Relaxed structures from a DFT study of a free-standing (110) film of 6 cation layers cut from tetragonal (P42/nmc) HfO2; indexed on a 3.6 × 3.6 × 5.2 Å cell, with 1 × (O replaced by 2 F) on each face per 26 Å² cell

They can include metastable forms, forms that only their symmetry keeps from distorting, and reference structures, such as a clean host or a free molecule. Many lattices were held, and may come from another functional. Learned potentials proposed many of the starting structures, and made any amorphous part.

A film (4 F, 12 Hf and 22 O atoms), relaxed in r2SCAN+rVV10:
38
Lattice="5.0421 0 0 0 5.1571 0 0 0 29.1" pbc="T T F"
F 4.246 4.434 7.002
O 1.681 4.04 7.099
F 3.982 1.724 7.261
Hf 0.353 3.02 8.074
Hf 2.804 0.031 8.246
O 1.566 1.619 8.938
O 3.939 3.722 9.392
O 1.449 4.152 9.621
O 3.908 1.108 9.727
Hf 2.629 2.519 10.657
Hf 0.011 5.062 10.825
O 1.406 1.036 11.789
O 3.757 3.997 11.962
O 3.839 1.451 12.132
O 1.278 3.563 12.052
Hf 2.522 5.125 13.224
Hf 0.008 2.579 13.304
O 1.242 1.487 14.52
O 3.76 3.6 14.521
O 1.229 4.131 14.507
O 3.742 0.973 14.569
Hf 2.536 2.522 15.759
Hf 5.023 5.132 15.835
O 3.736 1.454 17.003
O 1.24 3.569 16.953
O 3.785 3.999 17.088
O 1.151 1.071 17.217
Hf 2.455 5.034 18.239
Hf 4.983 2.57 18.381
O 0.884 4.245 19.257
O 3.551 1.147 19.445
O 3.532 3.696 19.645
O 0.907 1.636 20.146
Hf 4.726 5.096 20.815
Hf 2.6 2.449 20.981
F 1.34 4.035 21.734
O 3.57 1.106 21.956
F 3.902 3.688 22.098

A film (4 F, 12 Hf and 22 O atoms), relaxed in r2SCAN+rVV10:
38
Lattice="5.0421 0 0 0 5.1571 0 0 0 29.1" pbc="T T F"
F 1.379 1.424 6.982
O 1.044 4.007 7.133
F 3.858 1.08 7.34
Hf 0.075 2.659 8.102
Hf 2.207 0.016 8.265
O 3.434 3.489 8.933
O 1.01 1.409 9.434
O 1.038 3.958 9.646
O 3.411 0.885 9.814
Hf 2.457 2.543 10.702
Hf 4.97 0.073 10.835
O 3.654 4.036 11.84
O 1.266 1.099 11.987
O 3.759 1.534 12.123
O 1.203 3.651 12.099
Hf 2.51 5.125 13.244
Hf 0.017 2.551 13.326
O 1.266 1.487 14.549
O 3.786 3.605 14.549
O 3.787 0.957 14.551
O 1.266 4.106 14.551
Hf 2.515 2.551 15.775
Hf 0.02 5.123 15.856
O 3.812 1.531 16.979
O 1.326 3.647 17.003
O 1.263 1.096 17.113
O 3.916 4.032 17.258
Hf 2.601 0.068 18.264
Hf 0.073 2.538 18.4
O 4.162 0.876 19.285
O 1.494 3.954 19.456
O 1.52 1.405 19.666
O 4.139 3.481 20.167
Hf 0.323 0.011 20.835
Hf 2.455 2.654 20.999
F 3.714 1.074 21.76
O 1.486 4.002 21.968
F 1.15 1.419 22.118

A film (4 F, 12 Hf and 22 O atoms), relaxed in r2SCAN+rVV10:
38
Lattice="5.0421 0 0 0 5.1571 0 0 0 29.7" pbc="T T F"
F 1.345 2.749 7.006
O 3.889 2.478 7.232
F 1.571 0.242 7.566
Hf 2.774 3.753 8.139
Hf 0.195 1.652 8.388
O 4.125 5.12 8.764
O 1.322 3.167 9.491
O 3.817 2.738 9.775
O 1.039 0.776 10.218
Hf 4.888 4.347 10.666
Hf 2.328 2.056 11.129
O 3.519 0.415 11.491
O 1.248 3.651 12.089
O 3.809 3.189 12.367
O 1.552 1.247 12.91
Hf 2.745 4.765 13.313
Hf 0.215 2.524 13.751
O 4.083 0.878 14.141
O 1.296 4.105 14.715
O 3.777 3.647 14.985
O 0.991 1.718 15.558
Hf 4.859 0.072 15.949
Hf 2.329 2.988 16.387
O 3.522 1.348 16.79
O 1.265 4.564 17.333
O 3.825 4.102 17.611
O 1.554 2.18 18.208
Hf 2.746 0.54 18.571
Hf 0.185 3.405 19.034
O 4.034 1.82 19.482
O 1.256 5.015 19.925
O 3.752 4.586 20.209
O 0.949 2.632 20.935
Hf 4.878 0.944 21.312
Hf 2.298 4 21.561
F 3.505 2.357 22.135
O 1.18 0.115 22.469
F 3.724 5.009 22.694
